Relaxed structures from a DFT study of interstitial H in amorphous In-Ga-Zn oxide (In:Ga:Zn = 2:1:1)

They can include metastable forms and reference structures, such as a clean host or a free molecule. Learned potentials proposed many of the starting structures, and made any amorphous part.

A periodic cell (Ga18HIn36O99Zn18, charge -1), relaxed in HSE06:
172
Lattice="12.999 0 0 0 12.999 0 0 0 12.999" pbc="T T T"
O 5.549 9.98 0.082
In 6.624 0.466 0.188
Zn 0.817 1.246 0.235
O 9.539 9.52 0.313
In 10.403 5.638 0.403
O 0.76 10.474 0.408
O 7.871 11.734 0.381
In 3.602 2.565 0.582
In 6.714 3.861 0.749
In 0.621 4.625 0.769
O 8.443 5.106 0.818
In 0.079 8.076 0.874
In 2.408 11.792 0.931
O 10.804 12.254 0.891
In 10.6 1.318 0.962
O 4.694 4.345 1.005
O 5.321 1.546 1.297
O 12.26 2.944 1.375
O 12.267 6.054 1.616
O 8.446 0.933 1.702
Ga 7.92 6.763 1.653
Zn 3.707 8.009 1.762
Zn 5.453 10.749 1.816
In 12.355 11.213 1.825
O 0.725 12.906 1.758
O 1.86 7.781 2.115
O 11.883 9.191 2.135
O 9.757 6.879 2.24
Ga 8.36 12.095 2.165
O 7.644 8.7 2.376
In 9.809 9.049 2.363
O 3.835 11.849 2.41
O 2.94 2.024 2.712
O 7.234 3.693 2.798
O 1.682 4.811 2.753
O 6.65 11.877 2.821
Zn 4.635 0.746 2.91
O 6.529 6.441 2.878
O 4.807 9.138 2.94
O 10.949 1.285 3.054
O 9.583 11.109 3.113
Ga 11.95 2.839 3.179
Zn 1.451 0.761 3.294
In 7.968 1.924 3.474
In 11.341 6.21 3.504
Ga 1.729 6.57 3.467
Ga 6.28 8.204 3.611
Ga 2.165 3.363 3.765
O 11.134 4.228 4.003
Ga 6.951 5.022 4.021
Zn 3.786 10.617 3.987
O 12.518 11.243 4.029
O 0.52 2.405 4.115
O 6.003 1.291 4.258
In 10.77 12.661 4.349
O 0.148 6.776 4.379
O 3.203 6.822 4.51
O 10.017 8.704 4.507
O 8.608 0.158 4.573
O 2.136 12.832 4.774
Zn 8.972 10.347 4.955
In 6.623 12.272 4.958
O 8.982 2.814 5.086
O 2.508 9.694 5.06
Zn 11.606 9.739 5.079
O 5.628 4.537 5.198
O 8.225 5.775 5.176
O 7.154 10.237 5.31
O 4.676 11.788 5.258
O 2.928 3.617 5.387
O 5.879 7.865 5.401
Zn 3.856 5.314 5.488
In 1.135 11.187 5.524
Zn 5.453 2.633 5.574
O 10.925 6.313 5.78
Zn 9.275 7.405 5.769
In 10.103 4.336 5.934
O 10.421 11.196 5.898
O 11.73 0.508 5.974
Zn 12.946 1.981 5.993
Ga 3.485 12.924 6.048
In 3.614 8.202 6.106
Ga 12.652 6.974 6.152
In 8.552 1.326 6.399
O 12.585 8.769 6.403
Zn 6.802 6.389 6.478
O 4.273 1.428 6.761
Ga 6.675 9.313 6.818
O 6.88 2.412 7.029
O 11.839 3.323 7.049
O 7.159 12.787 6.991
O 1.327 1.475 7.171
Zn 2.716 2.731 7.167
O 3.621 6.344 7.225
O 8.037 8.016 7.198
O 2.66 11.806 7.25
O 0.051 11.384 7.306
Ga 11.32 12.194 7.308
O 0.677 6.134 7.384
O 4.998 9.049 7.61
O 8.972 4.344 7.699
O 9.839 0.58 7.797
O 2.345 8.841 7.926
Zn 0.509 9.536 7.923
O 6.284 5.387 7.991
Ga 7.193 3.804 8.178
In 5.767 0.95 8.306
Zn 11.249 1.925 8.325
O 7.342 10.334 8.418
In 12.971 4.532 8.466
In 8.538 12.088 8.545
O 2.474 4.032 8.644
In 4.397 4.874 8.641
In 3.628 10.471 8.604
O 10.393 11.079 8.608
In 1.309 12.952 8.554
In 2.151 6.942 8.793
O 5.368 2.991 9.048
O 12.225 0.298 9.057
O 11.186 5.424 9.062
O 4.797 12.203 9.152
In 8.371 8.73 9.301
Ga 9.585 4.503 9.465
Zn 5.229 7.842 9.494
O 7.353 0.355 9.731
O 10.386 2.79 9.845
O 10.315 8.452 9.833
O 12.956 9.336 9.75
Ga 11.277 10.004 9.79
O 2.512 1.104 9.896
O 7.864 3.543 9.898
O 2.043 11.413 9.887
O 0.222 3.243 10.037
O 3.948 6.408 10.003
O 7.014 7.455 10.126
O 0.613 6.522 10.185
O 4.863 9.62 10.316
In 6.293 11.299 10.402
In 2.193 3.01 10.587
In 11.437 6.752 10.58
Ga 11.596 12.942 10.748
In 8.681 1.851 10.894
Zn 5.913 3.289 10.898
O 9.304 5.718 10.916
O 9.758 0.025 11.007
O 8.071 10.292 11.008
In 3.495 12.693 11.041
O 2.448 8.497 11.128
O 11.632 11.127 11.248
In 1.155 10.155 11.321
Ga 7.603 6.249 11.424
In 11.721 3.054 11.475
O 3.981 3.454 11.533
O 6.242 5.078 11.818
Ga 1.355 7.14 11.802
O 5.444 12.604 11.768
O 12.315 1.069 12.015
Ga 4.104 9.211 12.011
O 11.944 4.975 12.175
O 3.125 10.826 12.246
O 7.041 2.3 12.255
In 4.185 5.578 12.331
In 9.701 11.339 12.3
O 9.932 2.589 12.531
O 10.978 7.51 12.504
O 2.09 5.658 12.584
H 10.352 8.274 12.621
O 1.595 2.988 12.847
O 2.728 0.578 12.857
O 7.623 7.375 12.911
In 7.479 9.412 12.928
O 4.283 7.602 12.995

A periodic cell (Ga18In36O99Zn18), relaxed in r2SCAN:
171
Lattice="12.999 0 0 0 12.999 0 0 0 12.999" pbc="T T T"
In 7.441 9.409 0.02
In 10.479 5.937 0.079
O 4.31 7.551 0.05
O 5.47 9.983 0.102
In 6.617 0.414 0.162
Zn 0.75 1.263 0.308
O 9.518 9.509 0.349
O 7.849 11.691 0.392
O 0.66 10.238 0.475
In 3.607 2.445 0.623
In 0.577 4.587 0.695
O 8.536 5.107 0.707
In 6.861 3.784 0.769
O 10.818 12.208 0.851
In 10.568 1.268 0.974
In 0.028 8.108 0.956
In 2.362 11.752 0.958
O 4.797 4.174 1.212
O 5.321 1.434 1.328
O 12.316 2.758 1.365
O 12.324 6.089 1.555
Ga 7.952 6.687 1.597
O 8.426 0.897 1.703
Zn 3.693 8.021 1.813
Zn 5.428 10.753 1.842
O 0.685 12.819 1.759
O 1.826 7.687 1.947
In 12.297 11.157 1.883
O 9.788 6.923 2.082
Ga 8.322 12.063 2.18
O 11.855 9.152 2.337
O 7.602 8.729 2.351
In 9.759 9.067 2.375
O 3.817 11.845 2.417
O 2.916 1.937 2.717
O 1.664 4.733 2.667
O 7.403 3.687 2.802
O 6.575 6.403 2.845
O 6.626 11.845 2.872
Zn 4.661 0.711 2.97
O 4.776 9.131 2.963
O 10.838 1.289 3.095
O 9.578 11.132 3.14
Ga 11.931 2.79 3.168
Zn 1.412 0.693 3.299
Ga 1.679 6.496 3.347
In 11.281 6.162 3.386
In 8.053 1.891 3.514
Ga 6.279 8.176 3.563
Ga 2.134 3.304 3.727
O 11.118 4.196 3.965
Ga 6.999 4.995 4.012
Zn 3.745 10.684 3.994
O 0.495 2.345 4.112
O 12.515 11.253 4.066
O 0.106 6.785 4.236
O 6.035 1.298 4.291
O 3.209 6.795 4.311
In 10.754 12.649 4.394
O 9.934 8.7 4.518
O 8.6 0.135 4.656
O 2.127 12.773 4.76
O 2.496 9.658 4.99
Zn 11.588 9.693 4.999
Zn 8.947 10.352 5.013
In 6.609 12.275 5.019
O 8.964 2.816 5.173
O 5.66 4.51 5.172
O 8.208 5.773 5.206
O 2.907 3.616 5.335
Zn 3.889 5.279 5.278
O 5.845 7.816 5.34
O 4.648 11.805 5.293
O 7.125 10.231 5.362
Zn 5.501 2.626 5.615
In 1.118 11.139 5.561
O 10.868 6.318 5.684
Zn 9.223 7.413 5.787
In 3.729 8.208 5.912
O 10.432 11.153 5.917
O 11.724 0.496 6.023
Zn 12.932 1.974 6.001
In 10.097 4.349 5.952
Ga 12.592 6.944 5.997
Ga 3.443 12.959 6.062
O 12.574 8.724 6.345
In 8.518 1.312 6.476
Zn 6.745 6.383 6.472
O 4.271 1.453 6.773
Ga 6.682 9.361 6.903
O 11.809 3.307 7.045
O 3.742 6.291 7.022
O 1.368 1.446 7.111
O 6.885 2.464 7.124
Zn 2.707 2.762 7.119
O 0.609 5.918 7.087
O 7.119 12.786 7.079
O 7.983 8.005 7.231
O 2.623 11.794 7.237
Ga 11.296 12.169 7.333
O 0.018 11.319 7.357
O 4.983 9.008 7.615
O 9.012 4.499 7.774
O 2.3 8.814 7.818
O 9.82 0.561 7.858
Zn 0.457 9.472 7.905
O 6.262 5.414 8.029
Ga 7.269 3.88 8.229
In 2.117 6.783 8.232
Zn 11.219 1.92 8.317
In 5.723 0.963 8.368
In 12.967 4.479 8.472
O 7.293 10.335 8.499
In 1.282 12.949 8.545
O 2.461 4.059 8.602
In 4.395 4.847 8.642
In 3.562 10.431 8.573
O 10.364 11.052 8.615
In 8.523 12.103 8.692
O 12.206 0.294 9.022
O 5.317 2.987 9.129
O 11.267 5.517 9.133
O 4.752 12.145 9.162
In 8.305 8.671 9.37
Zn 5.165 7.842 9.472
Ga 9.649 4.623 9.555
O 12.857 9.058 9.716
O 7.321 0.438 9.794
O 10.375 2.841 9.82
O 10.255 8.439 9.849
Ga 11.238 9.963 9.76
O 2.534 1.082 9.866
O 0.852 6.344 9.871
O 3.693 6.514 9.904
O 1.934 11.335 9.863
O 0.241 3.138 10
O 7.876 3.664 9.973
O 6.913 7.375 10.139
In 11.836 7.045 10.374
O 4.701 9.549 10.355
In 6.202 11.19 10.433
In 2.209 2.977 10.625
Ga 11.617 12.893 10.72
In 8.671 1.843 10.853
Zn 5.892 3.273 10.948
O 9.76 12.888 10.914
O 9.34 5.816 11.047
O 8.008 10.236 11.041
In 3.436 12.647 11.05
Ga 2.137 6.747 11.13
O 11.804 11.067 11.183
In 0.977 10.158 11.328
In 11.723 2.975 11.462
Ga 7.567 6.216 11.469
O 2.228 8.496 11.529
O 3.988 3.438 11.63
O 5.394 12.553 11.769
O 6.214 5.04 11.902
O 12.337 0.999 11.988
Ga 4.011 9.201 12.102
O 12.027 4.847 12.184
O 3.012 10.83 12.246
O 7.033 2.265 12.253
O 11.773 7.624 12.341
In 9.704 11.263 12.296
O 9.909 2.466 12.479
O 2.152 5.616 12.524
In 4.272 5.461 12.7
O 1.603 2.957 12.838
O 2.668 0.542 12.87
O 7.539 7.371 12.92
